Relaxed structures from a DFT study of Cu substituting for Si at the Σ13 (510)[001] symmetric tilt grain boundary in diamond-cubic Si

They can include metastable forms and reference structures, such as a clean host or a free molecule. Learned potentials proposed many of the starting structures, and made any amorphous part.

A periodic cell (CuSi215, net moment 3 μB), relaxed in r2SCAN:
216
Lattice="16.3327 0 0 0 16.3327 0 0 0 16.3327" pbc="T T T"
Si 2.72 0.002 -0.001
Si 13.61 0.003 0
Si 5.442 2.723 -0.001
Si 10.89 2.723 0
Si 16.33 2.724 0.002
Si 2.719 5.444 0
Si 8.166 5.445 -0.001
Si 13.611 5.444 0.002
Si -0.002 8.165 0
Si 5.442 8.166 -0.002
Si 10.889 8.166 -0.001
Si 13.61 10.888 -0.001
Si -0.001 13.612 -0.001
Si 4.08 1.363 1.36
Si 9.529 1.364 1.36
Si 14.967 1.372 1.369
Si 1.349 4.087 1.369
Si 6.804 4.084 1.359
Si 12.259 4.081 1.369
Si 4.08 6.804 1.36
Si 9.528 6.805 1.36
Si 14.974 6.795 1.369
Si 1.358 9.526 1.36
Si 6.804 9.527 1.359
Si 12.25 9.526 1.36
Si 4.081 12.25 1.359
Si 9.527 12.25 1.359
Si 14.971 12.25 1.359
Si 1.358 14.975 1.36
Si 6.804 14.973 1.359
Si 12.25 14.975 1.36
Si 5.442 0.002 2.72
Si 10.89 0.003 2.72
Si 16.33 0.006 2.721
Si 2.716 2.724 2.721
Si 8.166 2.724 2.721
Si 13.63 2.743 2.74
Si 5.443 5.444 2.721
Si 10.892 5.444 2.721
Si 16.311 5.425 2.74
Si 2.719 8.165 2.72
Si 8.166 8.166 2.72
Si 13.611 8.162 2.721
Si 5.442 10.889 2.719
Si 10.889 10.889 2.72
Si 16.331 10.889 2.721
Si 2.72 13.612 2.72
Si 8.166 13.612 2.719
Si 13.611 13.612 2.721
Si 1.349 1.373 4.084
Si 6.804 1.362 4.081
Si 12.259 1.372 4.078
Si 4.079 4.084 4.081
Si 9.529 4.084 4.081
Cu 14.97 4.084 4.08
Si 1.349 6.795 4.078
Si 6.804 6.806 4.081
Si 12.259 6.795 4.084
Si 4.081 9.527 4.082
Si 9.528 9.527 4.079
Si 14.971 9.525 4.081
Si 1.359 12.25 4.081
Si 6.804 12.25 4.081
Si 12.249 12.25 4.081
Si 4.081 14.974 4.079
Si 9.527 14.974 4.082
Si 14.971 14.975 4.081
Si 2.719 0.003 5.441
Si 8.166 0.002 5.442
Si 13.611 0.006 5.441
Si 5.442 2.724 5.441
Si 10.892 2.724 5.441
Si 16.311 2.744 5.421
Si 2.716 5.444 5.441
Si 8.166 5.444 5.441
Si 13.631 5.424 5.421
Si 5.442 8.166 5.442
Si 10.89 8.165 5.441
Si 16.33 8.162 5.441
Si 2.72 10.888 5.441
Si 8.166 10.889 5.442
Si 13.61 10.889 5.441
Si 5.442 13.612 5.442
Si 10.889 13.612 5.442
Si 16.331 13.612 5.441
Si 4.08 1.364 6.801
Si 9.528 1.363 6.801
Si 14.974 1.373 6.792
Si 1.349 4.081 6.792
Si 6.804 4.084 6.802
Si 12.259 4.087 6.792
Si 4.08 6.805 6.801
Si 9.529 6.804 6.801
Si 14.968 6.795 6.792
Si 1.358 9.526 6.801
Si 6.804 9.527 6.802
Si 12.25 9.526 6.801
Si 4.081 12.25 6.802
Si 9.527 12.25 6.802
Si 14.97 12.25 6.802
Si 1.358 14.975 6.801
Si 6.804 14.973 6.802
Si 12.25 14.975 6.801
Si -0.002 0.003 8.161
Si 5.442 0.001 8.163
Si 10.889 0.002 8.163
Si 2.719 2.723 8.161
Si 8.166 2.723 8.163
Si 13.611 2.724 8.159
Si 5.442 5.445 8.163
Si 10.89 5.445 8.161
Si 16.33 5.444 8.159
Si 2.72 8.166 8.163
Si 8.166 8.166 8.163
Si 13.61 8.165 8.161
Si -0.001 10.889 8.163
Si 5.443 10.889 8.164
Si 10.888 10.888 8.163
Si 2.72 13.612 8.163
Si 8.165 13.611 8.164
Si 13.61 13.612 8.163
Si 1.358 1.364 9.523
Si 6.804 1.362 9.524
Si 12.25 1.363 9.523
Si 4.081 4.085 9.524
Si 9.527 4.083 9.524
Si 14.97 4.084 9.522
Si 1.358 6.805 9.523
Si 6.804 6.805 9.524
Si 12.25 6.804 9.523
Si 4.081 9.527 9.524
Si 9.527 9.527 9.524
Si 14.972 9.527 9.524
Si 1.359 12.25 9.524
Si 6.804 12.25 9.524
Si 12.249 12.25 9.524
Si 4.081 14.973 9.524
Si 9.527 14.973 9.524
Si 14.969 14.974 9.524
Si 2.72 0.001 10.885
Si 8.165 0.001 10.886
Si 13.61 0.002 10.885
Si 5.442 2.723 10.885
Si 10.889 2.723 10.885
Si 16.331 2.724 10.885
Si 2.72 5.445 10.885
Si 8.166 5.445 10.886
Si 13.61 5.444 10.885
Si -0.001 8.166 10.885
Si 5.443 8.167 10.886
Si 10.888 8.166 10.885
Si 2.721 10.889 10.886
Si 8.165 10.889 10.886
Si 13.609 10.889 10.885
Si -0.001 13.612 10.886
Si 5.443 13.612 10.886
Si 10.888 13.612 10.886
Si 4.081 1.362 12.247
Si 9.527 1.362 12.247
Si 14.971 1.362 12.247
Si 1.359 4.084 12.247
Si 6.804 4.084 12.247
Si 12.249 4.084 12.247
Si 4.081 6.805 12.247
Si 9.527 6.805 12.247
Si 14.971 6.806 12.247
Si 1.359 9.527 12.247
Si 6.804 9.528 12.247
Si 12.249 9.527 12.247
Si 4.082 12.25 12.247
Si 9.527 12.25 12.247
Si 14.971 12.25 12.247
Si 1.359 14.973 12.247
Si 6.804 14.973 12.247
Si 12.249 14.973 12.247
Si -0.001 0.002 13.609
Si 5.443 0.001 13.608
Si 10.888 0.001 13.609
Si 2.72 2.723 13.609
Si 8.166 2.723 13.609
Si 13.611 2.724 13.609
Si 5.442 5.445 13.609
Si 10.889 5.445 13.609
Si 16.331 5.444 13.609
Si 2.72 8.166 13.609
Si 8.165 8.167 13.608
Si 13.61 8.166 13.609
Si -0.001 10.889 13.609
Si 5.443 10.889 13.608
Si 10.888 10.889 13.608
Si 2.721 13.612 13.608
Si 8.165 13.612 13.608
Si 13.609 13.612 13.609
Si 1.358 1.363 14.971
Si 6.804 1.362 14.97
Si 12.25 1.364 14.972
Si 4.081 4.082 14.97
Si 9.527 4.085 14.97
Si 14.971 4.084 14.972
Si 1.358 6.804 14.972
Si 6.804 6.805 14.97
Si 12.25 6.804 14.971
Si 4.081 9.527 14.97
Si 9.527 9.527 14.97
Si 14.969 9.527 14.97
Si 1.359 12.25 14.97
Si 6.804 12.25 14.97
Si 12.249 12.25 14.97
Si 4.081 14.973 14.97
Si 9.527 14.973 14.97
Si 14.972 14.973 14.97
Si 8.166 0.001 16.331
Si 2.72 10.889 16.331
Si 8.165 10.889 16.331
Si 5.443 13.612 16.331
Si 10.888 13.612 16.331

A periodic cell (CuSi215, net moment 1 μB), relaxed in r2SCAN:
216
Lattice="16.3327 0 0 0 16.3327 0 0 0 16.3327" pbc="T T T"
Si 2.715 0.006 0.002
Si 8.163 0.002 0.004
Si 5.434 2.726 0.008
Si 8.172 5.442 0.007
Si 5.444 8.167 0.003
Si 10.891 8.162 0.001
Si 2.722 10.892 0.002
Si 8.165 10.888 -0.001
Si 13.611 10.884 0.005
Si 5.442 13.613 0
Si 10.885 13.609 0.002
Si 16.329 13.617 0.005
Si 14.958 1.358 1.324
Si 1.345 4.103 1.335
Si 12.262 4.069 1.335
Si 14.984 6.818 1.316
Si 4.06 1.373 1.371
Si 9.532 1.364 1.36
Si 6.803 4.084 1.365
Si 4.076 6.805 1.359
Si 9.544 6.796 1.37
Si 1.359 9.526 1.357
Si 6.809 9.525 1.363
Si 12.255 9.514 1.368
Si 9.525 12.246 1.363
Si 4.082 12.255 1.363
Si 14.97 12.25 1.363
Si 1.352 14.987 1.369
Si 6.798 14.976 1.364
Si 12.249 14.975 1.358
Si 5.432 0.01 2.722
Si 10.903 0.015 2.723
Si 16.311 0.025 2.72
Si 2.684 2.746 2.723
Si 8.169 2.724 2.722
Si 13.67 2.761 2.686
Si 5.437 5.444 2.722
Si 10.92 5.424 2.721
Si 16.263 5.415 2.678
Si 13.63 8.144 2.717
Si 2.704 8.153 2.722
Si 8.174 8.158 2.722
Si -0.001 10.886 2.721
Si 5.441 10.887 2.721
Si 10.892 10.882 2.721
Si 2.715 13.619 2.722
Si 8.166 13.615 2.721
Si 13.608 13.614 2.721
Cu 14.984 4.081 4.039
Si 6.802 1.365 4.081
Si 12.292 1.399 4.056
Si 1.262 1.45 4.091
Si 4.066 4.088 4.082
Si 9.54 4.08 4.081
Si 12.344 6.717 4.087
Si 1.314 6.769 4.052
Si 6.804 6.802 4.081
Si 4.074 9.521 4.077
Si 9.553 9.5 4.082
Si 14.974 9.519 4.081
Si 12.249 12.249 4.081
Si 1.358 12.251 4.081
Si 6.804 12.25 4.081
Si 4.054 15 4.083
Si 9.533 14.98 4.078
Si 14.965 14.981 4.082
Si 2.669 0.049 5.437
Si 8.168 0.004 5.439
Si 13.607 0.014 5.441
Si 5.436 2.728 5.437
Si 10.911 2.722 5.437
Si 2.693 5.443 5.435
Si 8.171 5.439 5.437
Si 10.938 8.117 5.436
Si 0 8.152 5.438
Si 5.438 8.162 5.439
Si 2.72 10.887 5.439
Si 8.175 10.876 5.439
Si 13.613 10.885 5.438
Si 5.431 13.624 5.439
Si 10.887 13.612 5.44
Si 16.327 13.615 5.438
Si 16.212 2.807 5.526
Si 13.724 5.352 5.513
Si 4.067 1.372 6.798
Si 9.536 1.364 6.795
Si 14.953 1.351 6.843
Si 1.345 4.093 6.827
Si 6.803 4.083 6.798
Si 12.264 4.069 6.824
Si 4.069 6.801 6.794
Si 9.541 6.794 6.796
Si 14.989 6.807 6.834
Si 1.359 9.522 6.797
Si 6.804 9.523 6.797
Si 12.259 9.516 6.798
Si 9.526 12.247 6.798
Si 14.97 12.25 6.799
Si 4.081 12.252 6.798
Si 1.349 14.983 6.799
Si 6.802 14.976 6.798
Si 12.247 14.977 6.798
Si 5.436 0.003 8.155
Si 10.885 -0.001 8.164
Si 2.719 2.725 8.176
Si 8.168 2.722 8.156
Si 13.596 2.708 8.206
Si 5.438 5.445 8.155
Si 10.891 5.441 8.173
Si 0.011 5.457 8.204
Si 2.721 8.168 8.163
Si 8.172 8.163 8.154
Si 13.611 8.171 8.179
Si 0 10.888 8.158
Si 5.445 10.89 8.159
Si 10.888 10.882 8.155
Si 2.719 13.617 8.156
Si 8.162 13.609 8.159
Si 13.607 13.612 8.158
Si 16.33 16.323 8.185
Si 12.233 1.348 9.55
Si 1.358 1.362 9.532
Si 6.802 1.363 9.516
Si 4.084 4.089 9.528
Si 9.524 4.078 9.526
Si 14.97 4.083 9.54
Si 1.373 6.818 9.549
Si 6.805 6.804 9.514
Si 12.25 6.804 9.53
Si 4.085 9.53 9.521
Si 9.527 9.525 9.519
Si 14.977 9.533 9.53
Si 6.803 12.25 9.523
Si 12.248 12.247 9.517
Si 1.359 12.252 9.517
Si 4.08 14.974 9.52
Si 9.522 14.969 9.522
Si 14.963 14.964 9.533
Si 2.723 -0.001 10.888
Si 8.159 -0.001 10.881
Si 0 2.721 10.896
Si 5.445 2.722 10.883
Si 10.875 2.719 10.897
Si 2.731 5.448 10.896
Si 8.162 5.445 10.881
Si 13.608 5.445 10.896
Si 0.002 8.177 10.896
Si 5.449 8.168 10.88
Si 10.885 8.168 10.886
Si 2.723 10.894 10.88
Si 8.166 10.887 10.884
Si 13.608 10.891 10.884
Si -0.001 13.607 10.885
Si 5.441 13.612 10.884
Si 10.885 13.606 10.881
Si 13.605 16.323 10.897
Si 4.086 1.362 12.245
Si 14.968 1.357 12.249
Si 1.364 4.085 12.249
Si 6.804 4.084 12.244
Si 12.242 4.082 12.249
Si 9.522 6.805 12.243
Si 14.971 6.81 12.249
Si 6.806 9.527 12.247
Si 12.247 9.53 12.244
Si 9.526 12.248 12.247
Si 14.97 12.25 12.243
Si 4.081 12.252 12.247
Si 1.36 14.97 12.245
Si 6.801 14.973 12.248
Si 9.513 1.357 12.252
Si 4.094 6.81 12.251
Si 1.364 9.539 12.251
Si 12.243 14.961 12.252
Si 5.442 0.002 13.612
Si 2.726 2.723 13.606
Si 8.155 2.721 13.611
Si 13.606 2.72 13.604
Si 0.001 5.448 13.604
Si 5.453 5.447 13.61
Si 10.88 5.445 13.605
Si 2.729 8.174 13.604
Si 8.165 8.166 13.611
Si 13.608 8.172 13.605
Si 0.001 10.901 13.607
Si 5.444 10.89 13.608
Si 10.887 10.887 13.611
Si 2.72 13.613 13.611
Si 8.164 13.61 13.608
Si 13.606 13.6 13.608
Si -0.002 16.329 13.606
Si 10.879 16.326 13.605
Si 1.362 1.36 14.96
Si 6.797 1.363 14.98
Si 12.243 1.356 14.959
Si 4.088 4.085 14.964
Si 9.52 4.083 14.965
Si 14.97 4.084 14.958
Si 1.365 6.813 14.958
Si 6.81 6.805 14.978
Si 12.244 6.808 14.959
Si 4.085 9.531 14.974
Si 9.528 9.525 14.973
Si 14.97 9.541 14.957
Si 12.247 12.245 14.977
Si 1.359 12.256 14.977
Si 6.803 12.25 14.971
Si 4.079 14.976 14.974
Si 9.522 14.97 14.974
Si 14.97 14.962 14.96
Si 0 2.722 16.314
Si 10.883 2.719 16.316
Si 2.724 5.45 16.315
Si 13.608 5.449 16.313
Si 0.005 8.185 16.304
Si 13.603 16.321 16.309

A periodic cell (CuSi215, net moment 1 μB), relaxed in r2SCAN:
216
Lattice="16.3327 0 0 0 16.3327 0 0 0 16.3327" pbc="T T T"
Si 2.719 0.001 -0.001
Si 8.166 0.006 0
Si 5.435 2.724 0.007
Si 10.912 2.724 0.015
Si 16.32 2.713 0.002
Si 2.676 5.437 0.035
Si 8.174 5.441 0.008
Si 13.608 5.442 0.001
Si 5.435 8.156 0.005
Si 10.888 8.164 -0.001
Si 8.159 10.882 -0.002
Si 14.968 1.296 1.314
Si 14.949 6.837 1.347
Si 4.062 1.372 1.368
Si 9.536 1.364 1.362
Si 1.271 4.088 1.424
Si 6.804 4.083 1.364
Si 12.311 4.056 1.397
Si 4.064 6.797 1.371
Si 9.549 6.792 1.37
Si 1.356 9.531 1.361
Si 6.805 9.514 1.363
Si 12.237 9.545 1.352
Si 4.089 12.244 1.359
Si 9.514 12.252 1.357
Si 14.97 12.25 1.355
Si 1.367 14.957 1.353
Si 6.799 14.981 1.36
Si 12.245 14.961 1.352
Si 5.436 0.011 2.722
Si 2.684 2.726 2.734
Si 8.174 2.726 2.722
Si 13.73 2.668 2.718
Si 5.436 5.439 2.725
Si 10.932 5.434 2.731
Si 2.704 8.163 2.726
Si 8.174 8.154 2.722
Si 13.599 8.198 2.714
Si -0.001 10.896 2.72
Si 5.444 10.879 2.721
Si 10.877 10.896 2.719
Si 2.729 13.606 2.719
Si 8.158 13.616 2.719
Si 13.606 13.606 2.717
Si 0.001 16.309 2.708
Si 10.897 16.33 2.716
Si 16.205 5.484 2.777
Si 1.324 1.353 4.088
Si 6.805 1.369 4.08
Si 12.288 1.357 4.059
Si 4.062 4.084 4.082
Si 9.547 4.085 4.078
Cu 14.915 4.064 4.091
Si 1.316 6.806 4.09
Si 6.805 6.799 4.081
Si 12.281 6.817 4.091
Si 4.077 9.522 4.085
Si 9.525 9.528 4.08
Si 14.97 9.541 4.083
Si 6.801 12.249 4.081
Si 1.365 12.251 4.082
Si 12.242 12.251 4.08
Si 4.081 14.974 4.08
Si 9.527 14.974 4.078
Si 14.971 14.96 4.078
Si 8.176 0.014 5.438
Si 5.436 2.727 5.438
Si 10.937 2.733 5.42
Si 16.239 2.693 5.408
Si 2.687 5.438 5.438
Si 8.175 5.44 5.437
Si 13.746 5.53 5.414
Si 5.438 8.157 5.442
Si 10.895 8.174 5.441
Si 2.731 10.897 5.445
Si 8.16 10.886 5.442
Si 13.606 10.897 5.444
Si 0.001 13.606 5.443
Si 5.449 13.619 5.442
Si 10.88 13.609 5.441
Si 2.711 16.33 5.44
Si 13.608 16.315 5.442
Si 0.004 8.201 5.459
Si 12.336 4.104 6.739
Si 14.968 1.327 6.817
Si 4.069 1.367 6.796
Si 9.553 1.378 6.787
Si 1.297 4.068 6.763
Si 6.805 4.085 6.797
Si 4.065 6.796 6.796
Si 9.539 6.803 6.795
Si 14.979 6.87 6.848
Si 1.372 9.548 6.813
Si 6.802 9.519 6.801
Si 12.247 9.538 6.806
Si 9.518 12.25 6.802
Si 4.093 12.255 6.805
Si 14.971 12.252 6.806
Si 1.361 14.965 6.805
Si 6.81 14.986 6.799
Si 12.243 14.963 6.804
Si 2.694 2.728 8.143
Si 10.929 5.443 8.129
Si 5.441 0.01 8.158
Si 10.891 0.005 8.159
Si 8.178 2.727 8.151
Si 13.621 2.725 8.152
Si 5.437 5.442 8.156
Si 16.329 5.451 8.162
Si 2.721 8.167 8.165
Si 8.169 8.16 8.161
Si 13.604 8.206 8.195
Si 0.001 10.899 8.172
Si 5.447 10.886 8.165
Si 10.881 10.894 8.166
Si 2.727 13.61 8.167
Si 8.162 13.617 8.162
Si 13.608 13.609 8.167
Si 0.003 16.313 8.178
Si 1.357 1.362 9.522
Si 6.809 1.368 9.516
Si 12.251 1.369 9.518
Si 4.07 4.082 9.512
Si 9.547 4.088 9.504
Si 14.973 4.086 9.523
Si 1.362 6.804 9.526
Si 6.802 6.801 9.52
Si 12.253 6.807 9.523
Si 4.084 9.525 9.527
Si 9.524 9.525 9.524
Si 14.975 9.547 9.544
Si 12.245 12.25 9.528
Si 1.364 12.254 9.532
Si 6.805 12.251 9.524
Si 4.085 14.978 9.524
Si 9.526 14.978 9.521
Si 14.967 14.963 9.534
Si 2.723 0.005 10.885
Si 8.163 0.004 10.882
Si 13.61 0.006 10.882
Si -0.001 2.724 10.885
Si 5.441 2.724 10.877
Si 10.888 2.725 10.881
Si 2.723 5.444 10.887
Si 8.17 5.443 10.876
Si 13.61 5.444 10.885
Si -0.001 8.165 10.888
Si 5.445 8.164 10.887
Si 10.883 8.162 10.886
Si 2.722 10.885 10.889
Si 8.165 10.889 10.886
Si 13.606 10.895 10.896
Si 0.001 13.61 10.894
Si 5.443 13.612 10.886
Si 10.885 13.616 10.884
Si 4.086 1.365 12.246
Si 9.523 1.366 12.243
Si 14.971 1.364 12.246
Si 1.361 4.084 12.248
Si 6.802 4.084 12.247
Si 12.247 4.084 12.246
Si 9.522 6.802 12.247
Si 14.97 6.804 12.248
Si 6.803 9.526 12.248
Si 12.246 9.523 12.247
Si 4.081 12.25 12.248
Si 14.97 12.248 12.248
Si 9.526 12.25 12.246
Si 1.362 14.977 12.248
Si 6.804 14.974 12.246
Si 12.246 14.978 12.243
Si 4.084 6.802 12.252
Si 1.361 9.522 12.251
Si -0.002 0.003 13.608
Si 5.444 0.002 13.609
Si 10.883 0.004 13.604
Si 2.721 2.723 13.61
Si 8.166 2.724 13.613
Si 13.608 2.723 13.607
Si 5.436 5.442 13.622
Si 10.885 5.442 13.609
Si 16.329 5.441 13.609
Si 2.721 8.16 13.614
Si 8.16 8.162 13.611
Si 13.607 8.163 13.609
Si 0 10.887 13.606
Si 5.441 10.887 13.61
Si 10.884 10.884 13.607
Si 2.721 13.613 13.609
Si 8.164 13.611 13.607
Si 13.606 13.605 13.595
Si 14.973 14.952 14.948
Si 1.36 1.364 14.971
Si 6.8 1.366 14.974
Si 12.249 1.359 14.968
Si 4.06 4.083 14.992
Si 9.537 4.08 14.98
Si 14.969 4.082 14.972
Si 1.351 6.801 14.977
Si 6.805 6.799 14.979
Si 12.246 6.801 14.971
Si 4.082 9.521 14.973
Si 9.523 9.523 14.971
Si 14.963 9.534 14.963
Si 1.362 12.245 14.967
Si 6.803 12.249 14.97
Si 12.243 12.252 14.962
Si 4.082 14.974 14.97
Si 9.523 14.976 14.968
Si 16.331 8.182 16.322
Si 2.724 10.887 16.331
Si 13.606 10.896 16.324
Si 0 13.605 16.324
Si 5.444 13.613 16.331
Si 10.878 13.606 16.326
Si 13.602 16.294 16.296

A periodic cell (CuSi215, net moment 1 μB), relaxed in r2SCAN:
216
Lattice="16.3327 0 0 0 16.3327 0 0 0 16.3327" pbc="T T T"
Si 2.722 -0.001 -0.001
Si 13.617 0.017 0.024
Si 10.898 2.728 0.02
Si 16.328 2.726 0.027
Si 2.711 5.437 0.02
Si 13.614 5.437 0.029
Si 16.324 8.143 0.031
Si 10.887 8.166 0
Si 8.166 10.889 0
Si 5.442 13.609 -0.001
Si 4.096 1.354 1.352
Si 9.527 1.363 1.363
Si 14.968 1.391 1.418
Si 1.346 4.078 1.409
Si 6.804 4.083 1.356
Si 12.264 4.084 1.411
Si 4.081 6.802 1.364
Si 9.515 6.81 1.354
Si 14.971 6.766 1.427
Si 1.356 9.523 1.366
Si 6.799 9.528 1.358
Si 12.247 9.533 1.357
Si 4.079 12.245 1.358
Si 14.97 12.249 1.358
Si 9.529 12.252 1.359
Si 1.362 14.964 1.355
Si 6.809 14.97 1.357
Si 12.252 14.975 1.365
Si 2.743 2.706 2.72
Si 8.162 2.724 2.721
Si 5.447 5.443 2.722
Si 10.87 5.459 2.723
Si 2.728 8.171 2.721
Si 8.159 8.171 2.721
Si 13.596 8.172 2.728
Si 5.442 10.889 2.721
Si 10.886 10.892 2.721
Si 16.329 10.889 2.723
Si 2.723 13.606 2.72
Si 8.166 13.608 2.72
Si 13.612 13.61 2.722
Si 0.012 16.323 2.723
Si 5.45 16.327 2.72
Si 10.879 16.327 2.72
Si 13.619 2.748 2.814
Si -0.001 5.406 2.822
Si 1.426 1.302 4.078
Si 6.806 1.359 4.082
Si 12.234 1.354 4.094
Si 4.09 4.079 4.082
Si 9.519 4.087 4.082
Si 1.373 6.812 4.098
Si 6.803 6.807 4.083
Si 12.181 6.865 4.086
Si 4.084 9.53 4.088
Si 14.967 9.529 4.083
Si 9.503 9.551 4.08
Si 1.359 12.248 4.082
Si 6.803 12.25 4.082
Si 12.249 12.251 4.082
Si 4.105 14.949 4.078
Si 9.523 14.968 4.087
Si 14.974 14.97 4.081
Cu 14.962 4.084 4.175
Si 0.055 2.703 5.307
Si 13.56 5.471 5.317
Si 8.165 0 5.445
Si 13.613 0 5.441
Si 5.448 2.72 5.446
Si 10.878 2.726 5.446
Si 2.734 5.443 5.447
Si 8.161 5.447 5.446
Si 5.445 8.168 5.446
Si 16.326 8.167 5.444
Si 2.718 10.887 5.445
Si 8.155 10.9 5.447
Si 13.608 10.891 5.446
Si -0.001 13.608 5.445
Si 5.452 13.6 5.447
Si 10.89 13.612 5.445
Si 2.763 16.293 5.45
Si 10.844 8.207 5.452
Si 14.994 1.398 6.739
Si 14.94 6.779 6.749
Si 4.09 1.356 6.806
Si 9.521 1.363 6.808
Si 1.349 4.062 6.758
Si 6.804 4.084 6.809
Si 12.257 4.111 6.76
Si 4.088 6.806 6.81
Si 9.517 6.812 6.808
Si 1.355 9.527 6.806
Si 6.803 9.53 6.808
Si 12.243 9.533 6.806
Si 4.08 12.248 6.807
Si 14.97 12.25 6.807
Si 9.527 12.253 6.807
Si 1.364 14.968 6.804
Si 6.805 14.971 6.807
Si 12.252 14.973 6.806
Si -0.001 0.018 8.139
Si 13.622 2.741 8.115
Si 16.316 5.43 8.116
Si 13.608 8.155 8.146
Si 5.448 -0.001 8.172
Si 10.892 0.005 8.162
Si 2.717 2.721 8.15
Si 8.165 2.724 8.171
Si 5.445 5.444 8.171
Si 10.889 5.447 8.153
Si 2.716 8.162 8.163
Si 8.159 8.169 8.173
Si 5.439 10.887 8.169
Si 10.888 10.894 8.172
Si 16.329 10.887 8.169
Si 2.719 13.607 8.171
Si 8.168 13.614 8.169
Si 13.611 13.613 8.168
Si 1.357 1.365 9.516
Si 6.806 1.362 9.534
Si 12.264 1.377 9.5
Si 4.077 4.081 9.522
Si 9.53 4.087 9.524
Si 14.97 4.084 9.506
Si 1.343 6.79 9.5
Si 6.802 6.805 9.535
Si 12.249 6.804 9.518
Si 4.077 9.524 9.528
Si 9.527 9.528 9.53
Si 14.966 9.519 9.519
Si 1.357 12.248 9.532
Si 6.804 12.25 9.527
Si 12.25 12.253 9.533
Si 4.08 14.972 9.529
Si 9.531 14.977 9.528
Si 14.974 14.984 9.515
Si 2.717 0.003 10.885
Si 8.171 0.003 10.892
Si 13.613 0.013 10.876
Si 5.439 2.722 10.89
Si 10.9 2.727 10.876
Si 16.328 2.726 10.878
Si 2.708 5.441 10.877
Si 8.168 5.445 10.892
Si 13.612 5.441 10.878
Si 5.436 8.164 10.893
Si 10.891 8.164 10.887
Si 16.327 8.155 10.876
Si 2.717 10.883 10.892
Si 8.164 10.889 10.889
Si 13.609 10.885 10.889
Si 5.443 13.61 10.889
Si 10.89 13.617 10.892
Si 16.331 13.617 10.886
Si 9.54 1.367 12.245
Si 14.972 1.367 12.247
Si 1.353 4.082 12.247
Si 12.255 4.084 12.248
Si 4.068 6.8 12.246
Si 14.969 6.799 12.248
Si 1.353 9.515 12.246
Si 6.802 9.527 12.25
Si 4.081 12.248 12.249
Si 9.527 12.252 12.249
Si 6.806 14.973 12.249
Si 12.255 14.984 12.245
Si 4.076 1.363 12.251
Si 6.803 4.083 12.252
Si 9.532 6.804 12.253
Si 12.251 9.523 12.253
Si 14.97 12.25 12.252
Si 1.357 14.976 12.251
Si 5.442 0 13.608
Si 10.897 0.008 13.615
Si 16.33 0.007 13.614
Si 2.713 2.723 13.614
Si 8.176 2.724 13.609
Si 13.614 2.727 13.616
Si 5.432 5.443 13.61
Si 10.896 5.443 13.615
Si 16.326 5.439 13.616
Si 2.711 8.158 13.616
Si 8.165 8.166 13.609
Si 13.611 8.158 13.616
Si 5.441 10.887 13.612
Si 10.888 10.889 13.609
Si 16.329 10.876 13.613
Si 2.719 13.61 13.608
Si 8.166 13.612 13.611
Si 13.611 13.621 13.611
Si 1.353 1.367 14.984
Si 6.811 1.361 14.964
Si 12.257 1.37 14.986
Si 4.073 4.08 14.978
Si 9.535 4.085 14.979
Si 14.971 4.082 14.989
Si 1.35 6.795 14.987
Si 6.798 6.804 14.965
Si 12.256 6.798 14.986
Si 4.076 9.522 14.97
Si 9.526 9.527 14.971
Si 14.969 9.512 14.985
Si 1.357 12.244 14.966
Si 6.804 12.249 14.972
Si 12.251 12.254 14.967
Si 4.082 14.971 14.969
Si 9.532 14.976 14.969
Si 14.972 14.983 14.982
Si 8.168 0.001 16.329
Si 5.449 2.72 16.325
Si 8.161 5.446 16.326
Si 5.44 8.165 16.33
Si 2.717 10.884 16.331
Si 13.609 10.89 16.329
Si -0.001 13.607 16.328
Si 10.891 13.614 16.331
